Relaxed surfaces of SiZnF6 (R-3)

Miller indices refer to the conventional cell with roughly a = 4.8 Å, c = 12.9 Å. A slab's termination, or an adsorbate's site, needn't be the most stable one. Unless it was free, the lattice is the bulk crystal's, which may come from another functional.

A (01-12) slab (18 F, 3 Si and 3 Zn atoms), relaxed in r2SCAN:
24
Lattice="4.8695 0 0 0 5.1359 0 0 0 24.1792" pbc="T T F"
F 4.392 0.422 6.943
F 0.954 1.947 8.113
F 1.431 4.716 8.136
Si 0.045 0.533 8.459
Zn 2.449 3.116 8.673
F 3.567 1.508 8.905
F 4.057 4.245 8.918
F 0.558 0.652 10.099
F 1.797 3.226 10.54
F 3.778 2.423 11.625
F 3.259 4.762 11.653
Zn 0 0.779 12.09
Si 2.435 3.347 12.09
F 1.61 1.931 12.526
F 1.091 4.27 12.554
F 3.073 3.467 13.639
F 4.311 0.905 14.081
F 1.302 0.049 15.275
F 0.813 2.448 15.261
Zn 2.421 3.577 15.506
Si 4.825 1.024 15.72
F 3.438 1.977 16.044
F 3.915 4.746 16.066
F 0.477 1.135 17.236
